Relaxed structures from a DFT study of these cases:
- aniline adsorbed on Ru(0001), with a quarter layer of O in hcp hollows (2×2)
- the reaction aniline → NHPh* + H* (by N-H scission, with the H going to the surface's O) on Ru(0001), with a quarter layer of O in hcp hollows (2×2)
- the reaction aniline → C6H6N* + H* (by C-H scission, on the surface's metal atoms) on Ru(0001), with a quarter layer of O in hcp hollows (2×2)
- the reaction aniline → C6H7N* (in which its C bonds to the surface's O) on Ru(0001), with a quarter layer of O in hcp hollows (2×2)
- the reaction aniline → NHPh* + H* (by N-H scission, on the surface's metal atoms) on Ru(0001), with a quarter layer of O in hcp hollows (2×2)

They can include metastable forms and reference structures, such as a clean host or a free molecule. Learned potentials proposed many of the starting structures, and made any amorphous part.

A slab (C6H7NO4Ru64), relaxed in r2SCAN+rVV10 with the first 32 atoms held:
82
Lattice="10.788 0 0 -5.394 9.3427 0 0 0 27.5" pbc="T T F"
Ru 0 1.557 6
Ru 2.697 1.557 6
Ru 5.394 1.557 6
Ru 8.091 1.557 6
Ru -1.348 3.893 6
Ru 1.348 3.893 6
Ru 4.045 3.893 6
Ru 6.743 3.893 6
Ru -2.697 6.228 6
Ru 0 6.228 6
Ru 2.697 6.228 6
Ru 5.394 6.228 6
Ru -4.045 8.564 6
Ru -1.348 8.564 6
Ru 1.348 8.564 6
Ru 4.045 8.564 6
Ru 1.348 0.779 8.126
Ru 4.045 0.779 8.126
Ru 6.743 0.779 8.126
Ru 9.44 0.779 8.126
Ru 0 3.114 8.126
Ru 2.697 3.114 8.126
Ru 5.394 3.114 8.126
Ru 8.091 3.114 8.126
Ru -1.348 5.45 8.126
Ru 1.348 5.45 8.126
Ru 4.045 5.45 8.126
Ru 6.743 5.45 8.126
Ru -2.697 7.786 8.126
Ru 0 7.786 8.126
Ru 2.697 7.786 8.126
Ru 5.394 7.786 8.126
Ru -0.006 1.561 10.216
Ru 5.391 1.562 10.216
Ru -2.701 6.23 10.215
Ru 2.692 6.232 10.221
Ru 2.694 1.535 10.274
Ru 8.088 1.531 10.276
Ru -1.328 3.911 10.276
Ru 1.328 3.908 10.281
Ru 4.061 3.909 10.28
Ru 6.717 3.909 10.276
Ru -0.003 6.2 10.279
Ru 5.389 6.2 10.279
Ru -4.024 8.576 10.274
Ru -1.375 8.575 10.274
Ru 1.37 8.585 10.276
Ru 4.02 8.584 10.276
Ru 2.693 3.101 12.332
Ru 8.088 3.115 12.274
Ru -0.001 7.788 12.274
Ru 5.39 7.788 12.274
Ru 1.416 0.717 12.35
Ru 3.973 0.718 12.351
Ru 6.812 0.743 12.379
Ru 9.364 0.743 12.38
Ru -0.014 3.206 12.36
Ru 5.402 3.206 12.359
Ru -1.276 5.404 12.371
Ru 1.257 5.416 12.371
Ru 4.13 5.417 12.369
Ru 6.664 5.404 12.371
Ru -2.699 7.876 12.371
Ru 2.694 7.9 12.364
O 0.026 1.568 13.525
O 5.362 1.569 13.525
O -2.7 6.232 13.509
O 2.693 6.264 13.464
N 2.697 2.842 14.555
H 1.87 2.274 14.729
H 3.523 2.27 14.728
C 2.701 4.014 15.377
H 4.846 4.125 15.448
H 0.557 4.13 15.458
C 1.493 4.596 15.747
C 3.911 4.594 15.742
C 1.503 5.784 16.466
C 3.908 5.781 16.461
H 0.562 6.244 16.745
H 4.851 6.239 16.735
C 2.707 6.384 16.816
H 2.709 7.316 17.367

A slab (C6H7NO4Ru64), relaxed in r2SCAN+rVV10 with the first 32 atoms held:
82
Lattice="10.788 0 0 -5.394 9.3427 0 0 0 27.5" pbc="T T F"
Ru 0 1.557 6
Ru 2.697 1.557 6
Ru 5.394 1.557 6
Ru 8.091 1.557 6
Ru -1.348 3.893 6
Ru 1.348 3.893 6
Ru 4.045 3.893 6
Ru 6.743 3.893 6
Ru -2.697 6.228 6
Ru 0 6.228 6
Ru 2.697 6.228 6
Ru 5.394 6.228 6
Ru -4.045 8.564 6
Ru -1.348 8.564 6
Ru 1.348 8.564 6
Ru 4.045 8.564 6
Ru 1.348 0.779 8.126
Ru 4.045 0.779 8.126
Ru 6.743 0.779 8.126
Ru 9.44 0.779 8.126
Ru 0 3.114 8.126
Ru 2.697 3.114 8.126
Ru 5.394 3.114 8.126
Ru 8.091 3.114 8.126
Ru -1.348 5.45 8.126
Ru 1.348 5.45 8.126
Ru 4.045 5.45 8.126
Ru 6.743 5.45 8.126
Ru -2.697 7.786 8.126
Ru 0 7.786 8.126
Ru 2.697 7.786 8.126
Ru 5.394 7.786 8.126
Ru -0.004 1.558 10.216
Ru 5.389 1.56 10.222
Ru -2.703 6.232 10.214
Ru 2.695 6.232 10.216
Ru 2.698 1.536 10.281
Ru 8.092 1.528 10.277
Ru -1.331 3.912 10.274
Ru 1.326 3.907 10.275
Ru 4.064 3.903 10.28
Ru 6.714 3.907 10.279
Ru -0.008 6.204 10.274
Ru 5.392 6.203 10.274
Ru -4.024 8.58 10.276
Ru -1.376 8.582 10.278
Ru 1.374 8.579 10.276
Ru 4.019 8.58 10.276
Ru 2.679 3.126 12.333
Ru 8.087 3.114 12.274
Ru -0.003 7.789 12.273
Ru 5.389 7.789 12.273
Ru 1.42 0.727 12.36
Ru 3.969 0.723 12.369
Ru 6.837 0.724 12.365
Ru 9.369 0.737 12.379
Ru -0.022 3.209 12.352
Ru 5.404 3.211 12.372
Ru -1.275 5.408 12.371
Ru 1.257 5.424 12.35
Ru 4.127 5.418 12.357
Ru 6.662 5.412 12.368
Ru -2.703 7.877 12.371
Ru 2.698 7.87 12.379
O 5.418 1.542 13.464
O 0.021 1.579 13.525
O -2.699 6.229 13.509
O 2.688 6.202 13.525
N 2.464 3.257 14.556
H 1.586 2.776 14.742
H 2.326 4.254 14.718
C 3.521 2.749 15.378
H 4.597 4.609 15.371
H 2.647 0.792 15.542
C 4.596 3.573 15.695
C 3.493 1.423 15.796
C 5.666 3.052 16.412
C 4.567 0.914 16.514
H 6.508 3.692 16.649
C 5.658 1.722 16.814
H -0.841 9.221 16.829
H 6.498 1.316 17.365

A slab (C6H7NO4Ru64), relaxed in r2SCAN+rVV10 with the first 32 atoms held:
82
Lattice="10.788 0 0 -5.394 9.3427 0 0 0 27.5" pbc="T T F"
Ru 0 1.557 6
Ru 2.697 1.557 6
Ru 5.394 1.557 6
Ru 8.091 1.557 6
Ru -1.348 3.893 6
Ru 1.348 3.893 6
Ru 4.045 3.893 6
Ru 6.743 3.893 6
Ru -2.697 6.228 6
Ru 0 6.228 6
Ru 2.697 6.228 6
Ru 5.394 6.228 6
Ru -4.045 8.564 6
Ru -1.348 8.564 6
Ru 1.348 8.564 6
Ru 4.045 8.564 6
Ru 1.348 0.779 8.126
Ru 4.045 0.779 8.126
Ru 6.743 0.779 8.126
Ru 9.44 0.779 8.126
Ru 0 3.114 8.126
Ru 2.697 3.114 8.126
Ru 5.394 3.114 8.126
Ru 8.091 3.114 8.126
Ru -1.348 5.45 8.126
Ru 1.348 5.45 8.126
Ru 4.045 5.45 8.126
Ru 6.743 5.45 8.126
Ru -2.697 7.786 8.126
Ru 0 7.786 8.126
Ru 2.697 7.786 8.126
Ru 5.394 7.786 8.126
Ru -0.001 1.57 10.228
Ru 5.386 1.556 10.219
Ru -1.361 3.924 10.216
Ru -2.702 6.229 10.224
Ru 2.689 6.23 10.232
Ru -4.023 8.566 10.247
Ru 4.027 8.572 10.246
Ru 2.709 1.543 10.263
Ru 8.081 1.535 10.256
Ru 1.371 3.926 10.25
Ru 4.041 3.885 10.301
Ru 6.716 3.894 10.294
Ru 0.017 6.205 10.27
Ru 5.402 6.198 10.278
Ru -1.37 8.581 10.276
Ru 1.369 8.584 10.274
Ru -0.08 3.189 12.241
Ru 5.4 7.784 12.246
Ru 1.335 0.73 12.306
Ru 9.471 0.747 12.309
Ru 8.119 3.077 12.317
Ru -1.349 5.466 12.313
Ru 0.002 7.796 12.274
Ru 2.703 7.901 12.342
Ru 3.976 0.717 12.366
Ru 6.815 0.722 12.36
Ru 5.382 3.191 12.385
Ru 4.142 5.402 12.358
Ru 6.666 5.397 12.38
Ru -2.685 7.873 12.359
Ru 2.597 3.072 12.458
Ru 1.312 5.444 12.491
O 5.396 1.545 13.516
O -2.739 6.264 13.541
O 2.867 6.357 13.504
O 0.095 0.702 14.031
C -0.556 3.012 14.318
N 8.788 2.812 14.436
C 1.837 2.34 14.54
C -0.153 4.371 14.45
C 2.217 3.699 14.614
C 1.209 4.752 14.591
H 8.556 1.861 14.713
H -0.914 5.116 14.686
C 0.384 1.91 14.75
H 2.551 1.604 14.898
H 3.202 3.959 14.983
H 8.352 3.464 15.084
H 1.417 5.676 15.114
H 0.233 1.664 15.819

A slab (C6H7NO4Ru64), relaxed in r2SCAN+rVV10 with the first 32 atoms held:
82
Lattice="10.788 0 0 -5.394 9.3427 0 0 0 27.5" pbc="T T F"
Ru 0 1.557 6
Ru 2.697 1.557 6
Ru 5.394 1.557 6
Ru 8.091 1.557 6
Ru -1.348 3.893 6
Ru 1.348 3.893 6
Ru 4.045 3.893 6
Ru 6.743 3.893 6
Ru -2.697 6.228 6
Ru 0 6.228 6
Ru 2.697 6.228 6
Ru 5.394 6.228 6
Ru -4.045 8.564 6
Ru -1.348 8.564 6
Ru 1.348 8.564 6
Ru 4.045 8.564 6
Ru 1.348 0.779 8.126
Ru 4.045 0.779 8.126
Ru 6.743 0.779 8.126
Ru 9.44 0.779 8.126
Ru 0 3.114 8.126
Ru 2.697 3.114 8.126
Ru 5.394 3.114 8.126
Ru 8.091 3.114 8.126
Ru -1.348 5.45 8.126
Ru 1.348 5.45 8.126
Ru 4.045 5.45 8.126
Ru 6.743 5.45 8.126
Ru -2.697 7.786 8.126
Ru 0 7.786 8.126
Ru 2.697 7.786 8.126
Ru 5.394 7.786 8.126
Ru -0.011 1.556 10.234
Ru 5.396 1.559 10.222
Ru -2.702 6.23 10.215
Ru 2.69 6.237 10.218
Ru 2.697 1.53 10.26
Ru 8.099 1.537 10.293
Ru -1.337 3.906 10.287
Ru 1.327 3.918 10.264
Ru 4.071 3.914 10.274
Ru 6.724 3.904 10.291
Ru -0.004 6.197 10.27
Ru 5.39 6.202 10.276
Ru -4.026 8.579 10.267
Ru -1.377 8.578 10.264
Ru 1.373 8.586 10.258
Ru 4.027 8.585 10.278
Ru 6.783 0.715 12.345
Ru 2.694 3.116 12.261
Ru 8.082 3.113 12.337
Ru 0.025 3.232 12.341
Ru -0.007 7.786 12.259
Ru 2.671 7.848 12.336
Ru 5.397 7.781 12.27
Ru 1.443 0.735 12.351
Ru 3.952 0.725 12.354
Ru 5.379 3.217 12.365
Ru -1.272 5.417 12.366
Ru 1.267 5.413 12.376
Ru 4.121 5.415 12.375
Ru 6.652 5.417 12.367
Ru -2.702 7.876 12.366
Ru 9.36 0.708 12.502
O 0.13 1.649 13.504
O 5.354 1.566 13.471
O -2.698 6.233 13.514
O 2.695 6.235 13.527
N 9.009 0.492 14.74
H -1.501 3.149 14.675
H 9.967 0.707 15.013
C 8.316 2.814 15.033
H 3.371 8.887 15.01
C 8.073 1.445 15.235
H 7.567 4.8 15.31
C 7.366 3.745 15.453
C 6.908 1.025 15.858
H 1.325 9.308 15.993
C 6.187 3.321 16.06
C 5.97 1.967 16.269
H 5.444 4.047 16.365
H 5.053 1.63 16.736

A slab (C6H7NO4Ru64), relaxed in r2SCAN+rVV10 with the first 32 atoms held:
82
Lattice="10.788 0 0 -5.394 9.3427 0 0 0 27.5" pbc="T T F"
Ru 0 1.557 6
Ru 2.697 1.557 6
Ru 5.394 1.557 6
Ru 8.091 1.557 6
Ru -1.348 3.893 6
Ru 1.348 3.893 6
Ru 4.045 3.893 6
Ru 6.743 3.893 6
Ru -2.697 6.228 6
Ru 0 6.228 6
Ru 2.697 6.228 6
Ru 5.394 6.228 6
Ru -4.045 8.564 6
Ru -1.348 8.564 6
Ru 1.348 8.564 6
Ru 4.045 8.564 6
Ru 1.348 0.779 8.126
Ru 4.045 0.779 8.126
Ru 6.743 0.779 8.126
Ru 9.44 0.779 8.126
Ru 0 3.114 8.126
Ru 2.697 3.114 8.126
Ru 5.394 3.114 8.126
Ru 8.091 3.114 8.126
Ru -1.348 5.45 8.126
Ru 1.348 5.45 8.126
Ru 4.045 5.45 8.126
Ru 6.743 5.45 8.126
Ru -2.697 7.786 8.126
Ru 0 7.786 8.126
Ru 2.697 7.786 8.126
Ru 5.394 7.786 8.126
Ru 0 1.561 10.22
Ru 5.387 1.56 10.218
Ru -2.701 6.233 10.215
Ru 2.691 6.23 10.219
Ru 2.693 1.541 10.294
Ru 8.086 1.531 10.267
Ru -1.327 3.911 10.276
Ru 1.33 3.906 10.29
Ru 4.058 3.902 10.295
Ru 6.714 3.909 10.276
Ru -0.005 6.201 10.273
Ru 5.394 6.2 10.274
Ru -4.022 8.584 10.28
Ru -1.376 8.581 10.272
Ru 1.371 8.58 10.267
Ru 4.02 8.577 10.266
Ru 9.345 0.728 12.349
Ru 8.087 3.116 12.27
Ru -0.002 7.788 12.266
Ru 5.39 7.786 12.27
Ru 1.425 0.72 12.38
Ru 3.98 0.722 12.361
Ru 6.824 0.731 12.36
Ru 2.681 3.122 12.36
Ru -0.021 3.216 12.366
Ru 5.403 3.209 12.368
Ru -1.277 5.409 12.368
Ru 1.261 5.424 12.364
Ru 4.136 5.416 12.361
Ru 6.664 5.408 12.375
Ru -2.695 7.875 12.37
Ru 2.695 7.882 12.36
O -0.037 1.55 13.455
O 5.422 1.562 13.499
O -2.699 6.23 13.516
O 2.726 6.248 13.514
H 3.356 4.095 14.84
H 3.875 1.694 14.977
C 2.563 3.385 15.057
H 1.679 5.838 15.081
C 2.873 2.025 15.212
C 1.316 3.873 15.539
N 1.054 5.205 15.561
C 1.948 1.132 15.739
H 0.11 5.515 15.716
H 2.199 0.084 15.843
C 0.391 2.956 16.061
C 0.709 1.614 16.159
H -0.571 3.316 16.41
H -0.024 0.928 16.568

A slab (C6H7NO4Ru64), relaxed in r2SCAN+rVV10 with the first 32 atoms held:
82
Lattice="10.788 0 0 -5.394 9.3427 0 0 0 27.5" pbc="T T F"
Ru 0 1.557 6
Ru 2.697 1.557 6
Ru 5.394 1.557 6
Ru 8.091 1.557 6
Ru -1.348 3.893 6
Ru 1.348 3.893 6
Ru 4.045 3.893 6
Ru 6.743 3.893 6
Ru -2.697 6.228 6
Ru 0 6.228 6
Ru 2.697 6.228 6
Ru 5.394 6.228 6
Ru -4.045 8.564 6
Ru -1.348 8.564 6
Ru 1.348 8.564 6
Ru 4.045 8.564 6
Ru 1.348 0.779 8.126
Ru 4.045 0.779 8.126
Ru 6.743 0.779 8.126
Ru 9.44 0.779 8.126
Ru 0 3.114 8.126
Ru 2.697 3.114 8.126
Ru 5.394 3.114 8.126
Ru 8.091 3.114 8.126
Ru -1.348 5.45 8.126
Ru 1.348 5.45 8.126
Ru 4.045 5.45 8.126
Ru 6.743 5.45 8.126
Ru -2.697 7.786 8.126
Ru 0 7.786 8.126
Ru 2.697 7.786 8.126
Ru 5.394 7.786 8.126
Ru -0.004 1.557 10.225
Ru 5.387 1.557 10.215
Ru -1.331 3.899 10.244
Ru -2.7 6.234 10.242
Ru 0.009 6.223 10.238
Ru 2.69 6.226 10.215
Ru 5.377 6.218 10.246
Ru 2.689 1.531 10.273
Ru 8.088 1.542 10.283
Ru 1.325 3.918 10.273
Ru 4.063 3.917 10.286
Ru 6.716 3.894 10.26
Ru -4.049 8.572 10.263
Ru -1.354 8.58 10.261
Ru 1.356 8.581 10.278
Ru 4.041 8.576 10.281
Ru 2.684 3.118 12.277
Ru 8.094 3.206 12.314
Ru -1.344 5.395 12.349
Ru -2.698 7.825 12.337
Ru -0.029 7.761 12.269
Ru 5.425 7.774 12.348
Ru 1.438 0.74 12.365
Ru 6.811 0.731 12.372
Ru 9.357 0.744 12.379
Ru 3.979 0.751 12.351
Ru 5.352 3.137 12.372
Ru 0.024 3.189 12.351
Ru 1.244 5.396 12.362
Ru 4.106 5.403 12.369
Ru 6.764 5.398 12.357
Ru 2.68 7.873 12.353
O 5.39 1.498 13.537
O 0.017 1.576 13.481
H 5.364 4.645 13.482
O 2.653 6.231 13.479
O -2.654 4.735 13.738
C 5.548 8.014 14.425
N -2.814 7.568 14.478
H -2.73 6.55 14.592
H 3.428 8.32 14.74
H -1.997 7.985 14.918
C -4.024 8.034 15.128
C 4.416 8.355 15.189
C -3.923 8.452 16.45
C 4.496 8.763 16.514
H -2.951 8.471 16.934
H 3.591 9.035 17.044
C -5.059 8.837 17.147
H -4.98 9.173 18.173

A slab (C6H7NO4Ru64), relaxed in r2SCAN+rVV10 with the first 32 atoms held:
82
Lattice="10.788 0 0 -5.394 9.3427 0 0 0 27.5" pbc="T T F"
Ru 0 1.557 6
Ru 2.697 1.557 6
Ru 5.394 1.557 6
Ru 8.091 1.557 6
Ru -1.348 3.893 6
Ru 1.348 3.893 6
Ru 4.045 3.893 6
Ru 6.743 3.893 6
Ru -2.697 6.228 6
Ru 0 6.228 6
Ru 2.697 6.228 6
Ru 5.394 6.228 6
Ru -4.045 8.564 6
Ru -1.348 8.564 6
Ru 1.348 8.564 6
Ru 4.045 8.564 6
Ru 1.348 0.779 8.126
Ru 4.045 0.779 8.126
Ru 6.743 0.779 8.126
Ru 9.44 0.779 8.126
Ru 0 3.114 8.126
Ru 2.697 3.114 8.126
Ru 5.394 3.114 8.126
Ru 8.091 3.114 8.126
Ru -1.348 5.45 8.126
Ru 1.348 5.45 8.126
Ru 4.045 5.45 8.126
Ru 6.743 5.45 8.126
Ru -2.697 7.786 8.126
Ru 0 7.786 8.126
Ru 2.697 7.786 8.126
Ru 5.394 7.786 8.126
Ru 0.005 1.555 10.225
Ru 5.379 1.561 10.227
Ru -2.699 6.234 10.222
Ru 2.69 6.233 10.221
Ru 2.709 1.537 10.265
Ru 8.107 1.538 10.263
Ru -1.323 3.912 10.272
Ru 1.327 3.91 10.278
Ru 4.061 3.909 10.268
Ru 6.72 3.915 10.262
Ru 0.005 6.205 10.274
Ru 5.387 6.201 10.261
Ru -4.024 8.587 10.266
Ru -1.369 8.594 10.273
Ru 1.365 8.574 10.271
Ru 4.016 8.582 10.274
Ru 6.83 0.781 12.339
Ru 2.712 3.087 12.274
Ru 8.093 3.128 12.263
Ru 5.397 3.228 12.349
Ru 6.638 5.389 12.348
Ru -2.756 7.831 12.349
Ru -0.038 7.814 12.321
Ru 5.389 7.782 12.263
Ru 1.429 0.726 12.357
Ru 9.396 0.748 12.378
Ru 0.01 3.203 12.367
Ru -1.262 5.39 12.363
Ru 1.274 5.41 12.371
Ru 4.108 5.411 12.364
Ru 2.691 7.848 12.376
Ru 3.992 0.686 12.546
H 8.093 0.004 13.523
O 0.045 1.578 13.515
O 5.484 1.692 13.528
O -2.731 6.156 13.464
O 2.69 6.203 13.526
N -0.738 8.703 14.098
H 0.019 9.222 14.541
H 2.264 0.121 15.035
C -1.512 8.058 15.115
H -0.025 6.549 15.441
C -2.765 8.546 15.484
C -1 6.92 15.739
C -3.523 7.866 16.431
C -1.758 6.254 16.689
H -4.502 8.245 16.7
C -3.029 6.714 17.025
H -1.363 5.359 17.155
H 7.163 6.178 17.753

A slab (O4Ru64), relaxed in r2SCAN+rVV10 with the first 32 atoms held:
68
Lattice="10.788 0 0 -5.394 9.3427 0 0 0 27.5" pbc="T T F"
Ru 0 1.557 6
Ru 2.697 1.557 6
Ru 5.394 1.557 6
Ru 8.091 1.557 6
Ru -1.348 3.893 6
Ru 1.348 3.893 6
Ru 4.045 3.893 6
Ru 6.743 3.893 6
Ru -2.697 6.228 6
Ru 0 6.228 6
Ru 2.697 6.228 6
Ru 5.394 6.228 6
Ru -4.045 8.564 6
Ru -1.348 8.564 6
Ru 1.348 8.564 6
Ru 4.045 8.564 6
Ru 1.348 0.779 8.126
Ru 4.045 0.779 8.126
Ru 6.743 0.779 8.126
Ru 9.44 0.779 8.126
Ru 0 3.114 8.126
Ru 2.697 3.114 8.126
Ru 5.394 3.114 8.126
Ru 8.091 3.114 8.126
Ru -1.348 5.45 8.126
Ru 1.348 5.45 8.126
Ru 4.045 5.45 8.126
Ru 6.743 5.45 8.126
Ru -2.697 7.786 8.126
Ru 0 7.786 8.126
Ru 2.697 7.786 8.126
Ru 5.394 7.786 8.126
Ru 0.008 1.564 10.23
Ru 5.388 1.558 10.213
Ru 2.694 6.229 10.214
Ru -4.038 8.578 10.222
Ru 2.685 1.529 10.29
Ru 8.078 1.547 10.277
Ru -1.332 3.9 10.256
Ru 1.324 3.91 10.28
Ru 4.062 3.908 10.28
Ru 6.721 3.886 10.259
Ru -2.696 6.24 10.263
Ru 0.003 6.211 10.252
Ru 5.381 6.218 10.265
Ru -1.374 8.574 10.272
Ru 1.364 8.576 10.28
Ru 4.029 8.566 10.295
Ru 4.007 0.764 12.35
Ru 2.682 3.102 12.281
Ru 8.09 3.166 12.279
Ru 6.716 5.39 12.298
Ru -1.331 5.456 12.308
Ru 5.388 7.748 12.346
Ru -0.058 7.762 12.283
Ru 6.815 0.728 12.377
Ru 1.403 0.798 12.413
Ru 9.342 0.758 12.374
Ru -0.005 3.206 12.368
Ru 5.383 3.209 12.37
Ru 1.265 5.408 12.369
Ru 4.125 5.417 12.366
Ru -2.624 7.755 12.374
Ru 2.705 7.877 12.376
O -0.091 1.611 13.532
O 5.404 1.57 13.504
O 2.694 6.231 13.494
O -4.033 8.471 13.557

A slab (C6H7NO4Ru64), relaxed in r2SCAN+rVV10 with the first 32 atoms held:
82
Lattice="10.788 0 0 -5.394 9.3427 0 0 0 27.5" pbc="T T F"
Ru 0 1.557 6
Ru 2.697 1.557 6
Ru 5.394 1.557 6
Ru 8.091 1.557 6
Ru -1.348 3.893 6
Ru 1.348 3.893 6
Ru 4.045 3.893 6
Ru 6.743 3.893 6
Ru -2.697 6.228 6
Ru 0 6.228 6
Ru 2.697 6.228 6
Ru 5.394 6.228 6
Ru -4.045 8.564 6
Ru -1.348 8.564 6
Ru 1.348 8.564 6
Ru 4.045 8.564 6
Ru 1.348 0.779 8.126
Ru 4.045 0.779 8.126
Ru 6.743 0.779 8.126
Ru 9.44 0.779 8.126
Ru 0 3.114 8.126
Ru 2.697 3.114 8.126
Ru 5.394 3.114 8.126
Ru 8.091 3.114 8.126
Ru -1.348 5.45 8.126
Ru 1.348 5.45 8.126
Ru 4.045 5.45 8.126
Ru 6.743 5.45 8.126
Ru -2.697 7.786 8.126
Ru 0 7.786 8.126
Ru 2.697 7.786 8.126
Ru 5.394 7.786 8.126
Ru 0.001 1.564 10.232
Ru 5.386 1.559 10.222
Ru -1.337 3.884 10.232
Ru 6.724 3.884 10.234
Ru -2.706 6.235 10.241
Ru 0.006 6.22 10.246
Ru 2.695 6.229 10.22
Ru -4.043 8.583 10.245
Ru 2.702 1.531 10.26
Ru 8.088 1.556 10.313
Ru 1.327 3.898 10.253
Ru 4.074 3.909 10.267
Ru 5.384 6.217 10.261
Ru -1.349 8.58 10.253
Ru 1.357 8.578 10.306
Ru 4.024 8.574 10.303
Ru 1.422 0.76 12.341
Ru 3.969 0.759 12.347
Ru 2.707 3.12 12.262
Ru 0.033 3.186 12.334
Ru -1.284 5.445 12.343
Ru 1.344 5.406 12.303
Ru 6.709 5.441 12.326
Ru -0.038 7.744 12.336
Ru -2.737 7.841 12.293
Ru 5.416 7.782 12.285
Ru 6.815 0.741 12.393
Ru 9.356 0.734 12.386
Ru 5.362 3.191 12.352
Ru 8.108 3.186 12.364
Ru 4.099 5.404 12.354
Ru 2.693 7.881 12.392
O 0.009 1.548 13.499
O 5.381 1.549 13.518
O 2.692 6.237 13.539
O -3.045 7.847 14.282
C -1.073 4.738 14.449
C -1.403 6.12 14.396
C -2.139 3.728 14.51
C 7.301 4.167 14.519
C 6.95 5.566 14.466
N -0.391 7.164 14.483
H -0.07 4.426 14.735
H 6.534 3.448 14.793
C -2.778 6.591 14.832
H 8.896 2.759 14.929
H 5.978 5.804 14.897
H 0.483 6.858 14.902
H -0.766 7.977 14.97
H -2.758 6.721 15.936
